Relaxed structures from a DFT study of the reaction Si-O + H2O → Si-OH + H-O of one molecule with one Si-O bond in densified amorphous SiO2

They can include metastable forms, forms that only their symmetry keeps from distorting, and reference structures, such as a clean host or a free molecule. Many lattices were held, and may come from another functional. Learned potentials proposed many of the starting structures, and made any amorphous part.

A cell of the film with the gas or its products, at a minimum along the reaction's path (2 H, 81 O and 40 Si atoms), relaxed in r2SCAN+rVV10:
123
Lattice="11.391 0.0781 -0.3964 0.078 11.807 0.0343 -0.3978 0.0346 11.3801" pbc="T T T"
Si 10.977 3.921 -0.236
Si 7.039 1.065 -0.113
Si 4.209 0.884 0.239
O 11.234 2.342 0.174
Si 6.621 4.019 0.211
Si 2.416 5.02 0.212
O 7.74 5.201 0.188
O 3.044 8.919 0.155
O 7.388 2.59 0.319
Si 10.628 10.62 0.373
Si 4.472 9.592 0.567
O 0.83 10.272 0.713
O 4.12 11.153 0.737
O 9.826 9.393 1.03
O 3.006 3.835 1.126
O 10.462 4.634 1.128
O 2.336 6.358 1.103
O 7.175 11.777 1.126
O 10.16 0.142 1.173
Si 10.771 1.579 1.548
O 5.621 4.148 1.478
O 4.519 1.767 1.581
Si 4.3 3.325 1.938
O 5.073 8.939 1.922
O 9.695 2.493 2.336
O 8.72 7.412 2.267
Si 9.8 4.107 2.521
O 6.263 6.599 2.512
Si 9.206 8.939 2.453
O 8.361 4.803 2.734
Si 2.324 6.783 2.657
Si 7.11 11.311 2.669
O 1.202 7.943 2.771
O 7.972 9.93 2.849
O 0.683 1.293 2.854
Si 7.794 6.295 2.989
Si 5.261 7.783 3.03
O 3.766 7.232 3.231
O 5.597 11.144 3.246
O 2.999 0.283 3.31
O 7.718 0.715 3.465
O 4.01 3.595 3.501
O 0.928 10.515 3.507
O 2.028 5.477 3.559
O 10.395 8.937 3.572
Si 1.443 0.191 3.739
O 10.745 4.432 3.788
Si 0.622 8.972 3.884
Si 4.27 11.354 4.141
Si 2.947 4.428 4.399
O 5.918 8.259 4.459
O 7.858 6.501 4.593
O 3.576 9.972 4.676
Si 7.954 0.732 5.048
O 1.803 3.44 4.97
O 1.414 8.562 5.249
O 9.451 0.217 5.348
O 1.274 0.51 5.301
O 4.541 0.413 5.433
Si 0.29 3.842 5.401
Si 6.866 7.404 5.496
O 11.076 2.556 5.636
O 3.778 5.172 5.556
O 7.639 2.176 5.702
O 7.066 11.428 5.781
Si 2.723 9.279 5.874
O 10.126 7.12 6.287
O 5.96 6.421 6.386
O 7.801 8.359 6.433
O 0.408 5.029 6.504
Si 0.698 1.315 6.564
O 5.772 3.789 6.563
O 3.797 8.31 6.643
O 10.104 9.756 6.565
Si 5.702 11.78 6.59
Si 4.959 5.185 6.655
Si 9.953 11.341 6.784
Si 9.347 8.376 6.944
Si 6.743 2.592 7
Si 10.702 5.807 7.045
O 2.131 10.298 7.001
O 9.544 4.699 7.324
O 5.251 10.442 7.34
O -0.147 0.252 7.526
O 5.915 1.27 7.488
O 1.766 1.957 7.544
Si 4.613 9.038 7.85
O 8.87 11.642 7.949
O 4.328 5.33 8.128
O 7.708 3.058 8.21
Si 8.654 4.29 8.607
O 5.741 8.19 8.608
O 9.492 8.235 8.571
Si 2.425 10.553 8.581
O 2.946 0.207 8.773
O -0.146 6.232 8.893
H 0.011 1.157 9.014
O 3.296 3.049 9.034
O 7.771 5.596 9.028
O 3.518 9.428 8.966
Si 2.354 1.714 9.123
Si 3.977 4.44 9.424
Si 8.427 11.241 9.447
Si 10.506 7.353 9.514
O 7.379 10.033 9.465
O 0.574 1.715 9.605
O 1.209 10.249 9.602
O 9.56 3.883 9.893
Si 6.41 8.844 9.942
O 7.719 0.717 10.138
O 5.354 4.147 10.235
O 9.783 10.825 10.215
O 2.977 5.339 10.333
Si 7.958 6.285 10.496
H 0.345 1.625 10.56
O 9.558 6.61 10.615
O 5.141 1.029 10.678
O 7.182 7.668 10.696
O 0.25 8.091 10.69
O 2.557 1.505 10.825
O 5.291 9.45 10.911
Si 1.182 9.38 10.983
O 0.562 4.57 11.081

A cell of the film after the reaction (2 H, 81 O and 40 Si atoms), relaxed in r2SCAN+rVV10:
123
Lattice="11.391 0.0781 -0.3964 0.078 11.807 0.0343 -0.3978 0.0346 11.3801" pbc="T T T"
Si 10.951 3.934 -0.275
Si 6.933 1.032 -0.14
O 2.697 1.264 0.032
O 11.184 2.356 0.101
O 7.739 5.167 0.133
O 3.04 8.91 0.121
Si 6.624 3.991 0.169
Si 2.441 4.996 0.25
O 7.35 2.545 0.29
Si 10.581 10.593 0.328
Si 4.182 0.803 0.488
H 2.4 2.082 0.469
Si 4.484 9.51 0.583
O 0.775 10.212 0.643
O 4.187 11.057 0.881
O 9.785 9.36 0.995
O 10.132 0.123 1.129
O 3.015 3.728 1.109
O 10.379 4.619 1.085
O 7.124 11.747 1.097
O 2.519 6.322 1.159
O 5.616 4.168 1.426
Si 10.755 1.567 1.459
O 4.625 1.76 1.745
O 5.065 8.822 1.922
Si 4.349 3.335 1.976
O 9.712 2.461 2.321
O 8.676 7.386 2.291
Si 9.182 8.914 2.427
Si 9.766 4.081 2.486
O 6.229 6.525 2.588
Si 7.098 11.292 2.647
O 0.729 1.273 2.675
O 8.32 4.76 2.727
Si 2.36 6.777 2.699
O 1.212 7.907 2.768
O 7.961 9.916 2.825
Si 7.776 6.253 3.027
Si 5.26 7.739 3.092
O 5.597 11.098 3.245
O 3.002 0.269 3.262
O 0.941 10.474 3.323
O 7.71 0.707 3.421
O 3.758 7.234 3.368
O 4.042 3.682 3.51
O 10.388 8.933 3.527
Si 1.424 0.153 3.587
O 1.996 5.475 3.569
O 10.714 4.451 3.741
Si 0.611 8.978 3.832
Si 4.264 11.353 4.119
Si 2.914 4.428 4.405
O 5.954 8.259 4.484
O 7.858 6.453 4.633
O 3.565 9.99 4.681
O 1.759 3.402 4.867
Si 7.955 0.736 5.005
O 1.119 0.426 5.127
O 1.36 8.677 5.248
O 9.441 0.217 5.323
Si 0.258 3.824 5.335
O 4.537 0.444 5.388
O 11.019 2.54 5.548
Si 6.874 7.379 5.528
O 7.621 2.183 5.647
O 3.702 5.147 5.602
O 7.063 11.434 5.734
Si 2.675 9.365 5.887
O 10.176 7.129 6.263
Si 0.623 1.257 6.402
O 5.905 6.423 6.384
O 5.759 3.793 6.531
O 0.412 4.99 6.458
O 7.817 8.308 6.475
Si 5.704 11.796 6.537
O 10.085 9.763 6.551
Si 4.926 5.173 6.652
O 3.688 8.37 6.702
Si 9.959 11.354 6.769
Si 9.379 8.366 6.942
Si 6.741 2.597 6.956
Si 10.71 5.784 6.997
O 2.158 10.446 6.999
O 1.893 1.927 7.132
O 9.519 4.705 7.238
O 5.256 10.459 7.28
O -0.112 0.224 7.438
O 5.906 1.28 7.446
Si 4.556 9.118 7.861
O 8.854 11.657 7.915
O 4.29 5.286 8.125
O 7.71 3.053 8.162
Si 8.66 4.29 8.539
O 5.635 8.195 8.602
O 9.552 8.214 8.562
Si 2.341 10.655 8.605
Si 2.179 1.874 8.723
O -0.145 6.16 8.865
O 2.694 0.346 8.953
O 3.325 2.957 9.045
O 7.763 5.589 8.966
O 3.543 9.648 8.996
O 0.755 2.243 9.405
Si 3.972 4.384 9.413
O 7.351 9.981 9.373
Si 8.36 11.229 9.39
Si 10.53 7.29 9.495
O 1.133 10.135 9.539
O 9.575 3.927 9.824
Si 6.385 8.816 9.907
O 7.537 0.661 10.055
H 0.488 1.783 10.212
O 5.357 4.095 10.192
O 9.692 10.822 10.194
O 2.97 5.255 10.338
Si 7.953 6.256 10.443
O 9.548 6.581 10.586
O 7.165 7.631 10.637
O 0.294 7.973 10.699
O 4.975 1.047 10.771
Si 1.161 9.317 10.947
O 5.309 9.416 10.93
O 0.548 4.644 11.188

A cell of the film after the reaction (2 H, 81 O and 40 Si atoms), relaxed in r2SCAN+rVV10:
123
Lattice="11.391 0.0781 -0.3964 0.078 11.807 0.0343 -0.3978 0.0346 11.3801" pbc="T T T"
Si 10.939 3.92 -0.235
Si 7.031 1.04 -0.079
O 11.145 2.331 0.104
Si 6.618 3.994 0.232
O 7.716 5.192 0.193
O 3.035 8.915 0.158
O 7.389 2.567 0.347
Si 2.412 4.98 0.252
Si 4.224 0.837 0.381
Si 10.601 10.573 0.375
Si 4.467 9.552 0.605
O 0.802 10.231 0.698
O 4.141 11.108 0.856
O 10.416 4.604 1.146
O 2.418 6.337 1.123
O 9.816 9.345 1.06
O 10.126 0.106 1.154
O 3.005 3.791 1.166
O 7.175 11.751 1.159
Si 10.758 1.548 1.477
O 5.618 4.133 1.497
O 4.561 1.747 1.692
O 5.066 8.875 1.948
Si 4.307 3.315 1.987
O 8.704 7.373 2.326
O 9.723 2.438 2.354
Si 9.782 4.055 2.538
Si 9.197 8.901 2.484
O 6.248 6.548 2.561
O 0.73 1.241 2.689
Si 2.333 6.756 2.675
Si 7.12 11.287 2.703
O 8.337 4.748 2.759
O 1.191 7.891 2.782
O 7.968 9.9 2.88
Si 7.781 6.243 3.034
Si 5.255 7.739 3.074
O 3.004 0.264 3.322
O 3.755 7.205 3.3
O 5.608 11.121 3.291
O 0.948 10.455 3.398
O 7.729 0.694 3.49
O 4.016 3.606 3.546
Si 1.423 0.143 3.626
O 2 5.45 3.56
O 10.394 8.919 3.593
O 10.709 4.387 3.819
Si 0.618 8.946 3.871
Si 4.268 11.337 4.159
Si 2.914 4.418 4.415
O 5.92 8.223 4.495
O 7.837 6.435 4.641
O 3.587 9.954 4.69
O 1.769 3.411 4.952
Si 7.959 0.721 5.074
O 1.119 0.455 5.163
O 1.398 8.595 5.258
O 9.451 0.217 5.39
Si 0.265 3.814 5.427
O 4.508 0.41 5.465
Si 6.853 7.357 5.537
O 3.712 5.156 5.599
O 7.623 2.166 5.718
O 11.063 2.544 5.713
O 7.055 11.419 5.792
Si 2.711 9.293 5.887
O 10.139 7.113 6.299
O 5.918 6.387 6.416
Si 0.641 1.221 6.486
O 5.716 3.747 6.541
O 0.4 5.008 6.518
O 7.788 8.305 6.475
O 10.07 9.738 6.584
Si 5.699 11.764 6.605
H 2.813 1.685 6.699
Si 4.918 5.151 6.671
O 3.749 8.308 6.683
Si 9.975 11.327 6.818
Si 6.72 2.584 7.007
Si 9.34 8.352 6.969
O 2.164 10.361 6.994
Si 10.686 5.786 7.053
O 1.989 1.836 7.187
O 9.495 4.706 7.299
O 5.24 10.427 7.343
O -0.075 0.157 7.482
O 5.895 1.258 7.501
Si 4.574 9.046 7.879
O 8.884 11.648 7.971
O 7.661 3.079 8.219
O 4.299 5.255 8.151
Si 8.625 4.306 8.598
O 5.681 8.174 8.639
O 9.495 8.206 8.593
Si 2.367 10.579 8.598
O 2.837 0.245 8.855
O -0.171 6.183 8.912
O 3.333 2.937 9.046
O 7.741 5.612 9.028
O 3.499 9.491 8.989
O 0.738 2.076 9.332
Si 2.324 1.709 9.396
Si 3.968 4.361 9.446
O 7.334 10.024 9.427
Si 8.405 11.22 9.449
Si 10.497 7.313 9.536
O 1.154 10.179 9.582
O 9.537 3.929 9.88
Si 6.385 8.838 9.952
H 0.261 1.849 10.147
O 7.682 0.685 10.15
O 9.726 10.742 10.229
O 5.345 4.092 10.257
O 2.948 5.24 10.342
Si 7.936 6.28 10.505
O 9.536 6.597 10.641
O 7.167 7.669 10.708
O 0.26 8.024 10.714
O 5.109 1.008 10.76
O 5.282 9.447 10.94
O 2.525 1.441 11.025
Si 1.163 9.339 10.98
O 0.532 4.598 11.162

A cell of the film with the gas or its products, at a minimum along the reaction's path (2 H, 81 O and 40 Si atoms), relaxed in r2SCAN+rVV10:
123
Lattice="11.391 0.0781 -0.3964 0.078 11.807 0.0343 -0.3978 0.0346 11.3801" pbc="T T T"
Si 10.952 3.851 -0.175
Si 6.849 1.037 -0.134
Si 2.377 4.933 0.125
O 3.021 8.883 0.112
Si 3.915 0.923 0.228
Si 6.6 4.015 0.22
O 7.77 5.152 0.218
O 7.267 2.546 0.328
O 11.277 2.33 0.367
Si 10.615 10.688 0.357
Si 4.45 9.585 0.511
H 1.542 1.462 0.647
O 4.045 11.129 0.602
O 0.842 10.35 0.68
O 2.336 6.31 0.985
O 9.848 9.417 0.964
H 1.835 11.741 1.012
O 2.16 0.826 1.06
O 2.935 3.792 1.11
O 7.073 11.738 1.094
O 10.437 4.631 1.159
O 10.187 0.135 1.276
O 4.463 1.794 1.524
O 5.557 4.192 1.45
Si 10.715 1.585 1.722
Si 4.257 3.336 1.92
O 5.026 9 1.907
O 8.778 7.412 2.158
O 9.58 2.518 2.385
O 6.297 6.674 2.434
Si 9.231 8.945 2.385
Si 2.328 6.782 2.541
Si 9.758 4.127 2.553
Si 7.073 11.284 2.639
O 1.271 8.017 2.674
O 8.33 4.839 2.761
O 7.962 9.901 2.787
Si 7.817 6.36 2.924
Si 5.255 7.811 2.968
O 3.79 7.175 3.108
O 0.501 1.323 3.197
O 5.563 11.163 3.252
O 7.741 0.667 3.415
O 2.949 0.341 3.485
O 3.966 3.617 3.48
O 2.002 5.508 3.493
O 10.435 8.929 3.491
O 0.952 10.56 3.715
O 10.714 4.426 3.819
Si 0.667 8.966 3.864
Si 1.414 0.262 3.996
Si 4.253 11.342 4.185
Si 2.917 4.477 4.37
O 5.876 8.285 4.411
O 7.912 6.65 4.51
O 3.583 9.93 4.673
Si 7.969 0.726 5
O 1.788 3.501 4.998
O 1.465 8.431 5.188
O 9.463 0.238 5.36
Si 0.271 3.874 5.437
Si 6.868 7.463 5.43
O 4.548 0.364 5.49
O 3.779 5.209 5.518
O 1.363 0.639 5.564
O 7.621 2.175 5.634
O 11.05 2.62 5.735
O 7.091 11.411 5.72
Si 2.737 9.188 5.848
O 6.014 6.41 6.282
O 10.05 7.104 6.316
O 7.755 8.411 6.414
O 5.776 3.794 6.53
O 0.406 5.091 6.507
Si 4.989 5.211 6.59
O 3.843 8.272 6.638
O 10.073 9.752 6.57
Si 5.762 11.741 6.587
Si 0.583 1.374 6.78
Si 9.909 11.338 6.81
Si 9.293 8.386 6.948
Si 6.752 2.589 6.955
O 2.073 10.171 6.968
Si 10.705 5.831 7.08
O 5.372 10.375 7.32
O 9.624 4.668 7.416
O 5.966 1.248 7.462
O -0.206 0.216 7.605
Si 4.673 9.007 7.833
O 1.473 2.109 7.917
O 8.768 11.606 7.931
O 4.405 5.447 8.079
O 7.725 3.043 8.16
O 3.126 0.234 8.37
Si 2.493 10.588 8.479
O 3.768 2.998 8.574
Si 8.681 4.232 8.65
O 5.765 8.137 8.615
O 9.418 8.235 8.575
Si 2.768 1.758 8.828
O -0.119 6.311 8.898
O 3.573 9.474 8.921
O 7.806 5.546 9.064
Si 4.091 4.424 9.283
Si 10.477 7.401 9.505
O 7.412 9.975 9.525
Si 8.355 11.269 9.453
O 1.359 10.432 9.626
O 9.514 3.765 9.97
Si 6.428 8.788 9.955
O 7.525 0.699 10.097
O 5.388 4.22 10.216
O 2.893 5.061 10.177
O 9.748 10.975 10.227
O 2.57 1.678 10.428
Si 7.985 6.243 10.527
O 9.582 6.616 10.621
O 0.196 8.242 10.607
O 4.945 1.035 10.692
O 7.176 7.607 10.723
O 5.283 9.381 10.897
Si 1.203 9.455 10.925
O 0.498 4.512 11.058

A cell of the film with the gas or its products, at a minimum along the reaction's path (2 H, 81 O and 40 Si atoms), relaxed in r2SCAN+rVV10:
123
Lattice="11.391 0.0781 -0.3964 0.078 11.807 0.0343 -0.3978 0.0346 11.3801" pbc="T T T"
Si 6.851 1.042 -0.159
Si 10.976 3.845 -0.182
Si 2.401 4.942 0.126
O 3.008 8.921 0.137
Si 3.938 0.937 0.196
Si 6.625 4.013 0.193
O 7.794 5.147 0.191
O 7.292 2.544 0.304
Si 10.583 10.678 0.34
O 11.322 2.336 0.383
Si 4.451 9.591 0.513
O 4.132 11.151 0.593
O 0.778 10.292 0.71
H 1.665 1.593 0.857
O 2.361 6.316 0.991
O 9.767 9.433 0.952
O 2.279 0.861 1.064
O 2.978 3.796 1.098
O 10.429 4.628 1.138
O 7.041 11.74 1.073
O 10.129 0.142 1.235
O 5.598 4.205 1.437
O 4.53 1.803 1.506
Si 10.699 1.566 1.694
Si 4.306 3.344 1.905
O 5.028 9.002 1.912
H 2.456 0.766 2.03
O 8.711 7.415 2.127
O 9.586 2.515 2.375
Si 9.169 8.944 2.368
Si 9.756 4.127 2.534
O 6.253 6.649 2.46
Si 2.32 6.778 2.549
Si 7.028 11.29 2.619
O 8.327 4.837 2.75
O 1.224 7.977 2.693
O 7.91 9.906 2.792
Si 7.787 6.349 2.917
Si 5.237 7.817 2.98
O 3.759 7.213 3.141
O 0.491 1.265 3.167
O 5.509 11.179 3.235
O 7.699 0.677 3.392
O 2.865 0.312 3.479
O 3.988 3.601 3.467
O 2.017 5.482 3.478
O 10.373 8.89 3.479
O 10.723 4.429 3.792
O 0.879 10.515 3.778
Si 0.604 8.913 3.882
Si 1.324 0.205 4.048
Si 4.211 11.327 4.182
Si 2.929 4.454 4.358
O 5.87 8.301 4.416
O 7.903 6.651 4.5
O 3.518 9.933 4.678
Si 7.941 0.722 4.975
O 1.791 3.476 4.973
O 1.418 8.395 5.205
O 9.431 0.214 5.332
Si 0.276 3.873 5.41
Si 6.866 7.47 5.425
O 4.493 0.369 5.473
O 3.783 5.184 5.511
O 1.326 0.629 5.592
O 7.618 2.171 5.621
O 11.034 2.626 5.708
O 7.043 11.419 5.686
Si 2.683 9.172 5.86
O 6.004 6.418 6.27
O 10.05 7.089 6.3
O 7.762 8.408 6.407
O 5.795 3.803 6.533
O 0.419 5.088 6.479
O 10.079 9.744 6.545
Si 4.994 5.21 6.584
O 3.807 8.271 6.635
Si 5.723 11.75 6.565
Si 0.54 1.388 6.797
Si 9.878 11.326 6.79
Si 6.758 2.585 6.947
Si 9.302 8.377 6.933
O 2.02 10.154 6.981
Si 10.714 5.817 7.059
O 5.338 10.379 7.289
O 5.943 1.255 7.437
O 9.647 4.639 7.392
O -0.263 0.235 7.608
Si 4.644 9.014 7.822
O 1.433 2.126 7.924
O 8.724 11.572 7.899
O 4.407 5.447 8.071
O 7.746 3.019 8.15
O 3.091 0.245 8.328
Si 2.462 10.595 8.485
O 3.742 3.005 8.557
Si 8.711 4.206 8.633
O 5.74 8.136 8.587
O 9.437 8.232 8.558
Si 2.743 1.763 8.814
O -0.111 6.293 8.877
O 3.56 9.494 8.917
O 7.84 5.524 9.04
Si 4.092 4.423 9.273
Si 8.336 11.247 9.432
Si 10.505 7.4 9.484
O 7.377 9.966 9.508
O 1.348 10.464 9.649
Si 6.41 8.766 9.933
O 9.552 3.743 9.952
O 7.522 0.688 10.076
O 5.394 4.207 10.199
O 2.907 5.075 10.173
O 9.727 10.951 10.199
O 2.56 1.665 10.41
Si 8.011 6.235 10.497
O 4.953 1.077 10.644
O 9.605 6.617 10.602
O 0.238 8.23 10.564
O 7.182 7.585 10.674
O 5.268 9.322 10.895
Si 1.184 9.486 10.952
O 0.522 4.516 11.069

A cell of the film with the gas or its products, at a minimum along the reaction's path (2 H, 81 O and 40 Si atoms), relaxed in r2SCAN+rVV10:
123
Lattice="11.391 0.0781 -0.3964 0.078 11.807 0.0343 -0.3978 0.0346 11.3801" pbc="T T T"
Si 10.953 3.93 -0.207
Si 6.93 1.036 -0.092
O 2.676 1.15 0.13
H 2.055 0.412 0.233
O 11.171 2.352 0.162
Si 6.643 3.998 0.246
O 7.761 5.174 0.214
O 3.055 8.934 0.166
O 7.366 2.545 0.323
Si 2.454 4.975 0.273
Si 10.609 10.62 0.384
Si 4.193 0.777 0.576
Si 4.515 9.498 0.634
O 0.829 10.319 0.658
O 4.238 11.034 0.997
O 3.075 3.753 1.131
O 9.878 9.351 1.056
O 7.133 11.752 1.146
O 10.131 0.129 1.2
O 10.398 4.622 1.156
O 2.521 6.324 1.162
Si 10.769 1.572 1.528
O 5.661 4.141 1.521
O 4.63 1.751 1.804
O 5.111 8.785 1.948
Si 4.355 3.329 2.023
O 8.704 7.38 2.314
O 9.75 2.466 2.415
Si 9.225 8.902 2.469
Si 9.796 4.088 2.563
O 6.261 6.506 2.645
O 0.754 1.243 2.711
Si 2.378 6.765 2.708
Si 7.128 11.284 2.693
O 8.345 4.755 2.798
O 1.237 7.904 2.792
O 8.003 9.911 2.846
Si 7.811 6.254 3.072
Si 5.285 7.716 3.134
O 3.022 0.245 3.32
O 5.633 11.077 3.305
O 3.777 7.217 3.383
O 0.96 10.458 3.382
O 7.742 0.694 3.471
Si 1.442 0.139 3.644
O 4.043 3.659 3.563
O 2.016 5.467 3.586
O 10.415 8.904 3.587
O 10.734 4.48 3.817
Si 0.637 8.954 3.878
Si 4.292 11.329 4.167
Si 2.929 4.433 4.444
O 5.968 8.25 4.526
O 7.909 6.484 4.673
O 3.595 9.96 4.715
O 1.77 3.426 4.935
Si 7.982 0.731 5.056
O 1.125 0.432 5.176
O 1.395 8.638 5.285
O 9.47 0.219 5.38
O 4.556 0.418 5.441
Si 0.274 3.844 5.409
O 11.03 2.554 5.606
O 3.724 5.165 5.634
Si 6.904 7.385 5.569
O 7.646 2.179 5.697
O 7.091 11.429 5.785
Si 2.707 9.335 5.921
O 10.194 7.138 6.334
Si 0.633 1.268 6.449
O 5.947 6.411 6.417
O 0.428 4.999 6.544
O 7.833 8.323 6.521
O 5.769 3.781 6.553
O 10.111 9.769 6.616
Si 5.731 11.785 6.587
Si 4.952 5.172 6.682
O 3.723 8.35 6.742
Si 9.984 11.36 6.829
Si 6.755 2.596 6.997
Si 9.391 8.377 7.001
O 2.179 10.425 7.02
Si 10.728 5.799 7.079
O 1.906 1.944 7.164
O 9.533 4.724 7.319
O 5.288 10.444 7.33
O -0.087 0.234 7.495
O 5.927 1.275 7.489
Si 4.585 9.101 7.903
O 8.876 11.664 7.972
O 7.71 3.07 8.21
O 4.335 5.288 8.162
Si 8.661 4.3 8.609
O 9.548 8.228 8.623
Si 2.375 10.655 8.62
Si 2.255 1.886 8.736
O 5.659 8.18 8.653
O 2.75 0.345 8.947
O -0.129 6.191 8.944
O 7.765 5.599 9.041
O 3.557 9.631 9.024
O 3.438 2.929 9.053
Si 4.004 4.387 9.45
O 7.375 9.972 9.414
Si 8.369 11.232 9.441
O 0.87 2.269 9.479
Si 10.529 7.316 9.565
O 1.168 10.164 9.575
O 9.569 3.934 9.897
Si 6.404 8.815 9.954
O 7.519 0.653 10.094
O 5.366 4.143 10.279
O 2.939 5.231 10.326
O 9.695 10.833 10.258
H 0.834 2.094 10.43
Si 7.962 6.263 10.518
O 9.556 6.599 10.656
O 7.17 7.638 10.711
O 4.962 1.052 10.839
O 0.272 8.035 10.772
Si 1.181 9.349 10.985
O 5.319 9.437 10.957
O 0.55 4.627 11.239

A cell of the film with the gas or its products, at a minimum along the reaction's path (2 H, 81 O and 40 Si atoms), relaxed in r2SCAN+rVV10:
123
Lattice="11.6234 0.0906 0.259 0.0904 11.5433 0.0613 0.2577 0.0602 11.6599" pbc="T T T"
Si 0.63 8.535 0.158
O 5.409 3.999 0.607
O 4.147 7.007 0.725
O 9.741 5.801 0.958
O 8.341 1.229 1.11
Si 3.534 0.551 1.181
O 4.786 1.586 1.179
O 1.055 3.445 1.166
O 6.84 9.177 1.239
O 0.488 7.629 1.478
O 2.238 1.2 1.9
Si 4.899 3.071 1.87
O 3.998 10.7 1.956
O 9.551 3.356 2.185
Si 1.963 2.742 2.32
O 3.396 3.519 2.327
Si 9.349 4.98 2.301
Si 9.074 1.835 2.423
Si 4.183 6.946 2.358
O 9.054 9.839 2.486
O 7.801 5.335 2.559
O 10.249 0.713 2.721
Si 7.431 9.643 2.67
O 2.659 6.537 2.764
Si 1.395 7.556 2.825
O 1.964 9.073 2.901
O 5.968 3.501 3.017
O 5.304 5.995 3.004
O 4.449 8.421 3.014
Si 3.439 9.69 3.068
H 5.235 0.65 3.339
O 6.865 11.059 3.345
Si 6.495 4.974 3.423
Si 9.986 10.788 3.429
O 10.239 5.502 3.534
O 4.68 1.399 3.621
O 8.045 1.779 3.703
O 1.182 2.751 3.73
O 7.04 8.519 3.767
O 0.514 7.046 4.055
O 11.244 10.049 4.08
Si 7.615 0.39 4.432
O 3.342 10.525 4.437
H 4.87 1.561 4.557
O 9.053 11.089 4.728
Si 10.819 6.356 4.769
O 0.738 0.38 4.901
O 6.977 5.011 4.969
Si 0.837 1.975 5.11
O 9.773 7.478 5.297
Si 6.427 8.638 5.258
Si 0.207 10.465 5.258
O 5.467 9.891 5.581
O 5.651 7.294 5.701
O 1.163 9.273 5.751
Si 4.115 10.729 5.823
O 6.946 0.496 5.881
O 11.107 2.679 6.002
O 11.137 5.34 5.988
O 4.257 0.739 6.102
O 2.005 2.213 6.185
O 7.699 8.842 6.225
Si 7.636 4.947 6.449
O 3.198 7.776 6.351
O 4.338 3.25 6.535
O 8.915 3.954 6.478
Si 8.855 7.779 6.597
Si 10.521 4.015 6.703
O 10.794 10.746 6.728
Si 3.437 1.933 6.82
Si 2.229 8.938 6.89
O 8.176 6.376 7.029
Si 4.617 7.282 6.952
O 3.186 10.239 7.058
O 4.298 5.79 7.404
Si 7.079 0.177 7.482
O 6.497 4.433 7.456
Si 4.902 4.328 7.603
O 9.662 8.556 7.765
Si 9.927 10.162 7.946
O 8.58 11.06 7.976
O 6.861 1.665 8.094
O 5.226 8.218 8.132
O 6.021 10.743 8.166
O 10.913 4.088 8.278
O 1.577 8.499 8.289
O 3.255 1.567 8.389
O 0.927 5.96 8.637
O 4.344 3.811 9.028
Si 5.468 9.516 9.088
Si 1.608 7.255 9.324
O 10.751 10.288 9.315
Si 11.39 5.058 9.488
Si 3.877 2.379 9.646
Si 6.751 2.088 9.655
O 4.024 9.919 9.703
O 3.14 7.107 9.863
O 6.945 3.65 9.965
O 10.08 5.859 10.037
O 1.434 11.026 9.982
O 5.252 1.67 10.14
O 7.966 1.312 10.326
O 6.557 9.162 10.261
O 0.507 4.132 10.413
O 5.324 5.784 10.393
O 0.649 7.593 10.575
Si 2.836 10.474 10.644
Si 11.477 10.901 10.612
O 2.752 2.697 10.755
O 10.504 0.657 10.997
Si 6.417 4.755 11.019
Si 3.919 6.278 11.036
O 8.765 7.916 11.23
O 3.394 0.186 11.342
Si 1.818 3.902 11.336
Si 9.161 6.329 11.297
O 8.596 10.544 11.301
Si 8.91 0.558 11.358
O 7.743 5.572 11.383
Si 7.742 9.178 11.389
O 2.801 5.181 11.451
O 2.371 9.277 11.661
O 11.44 9.891 11.906
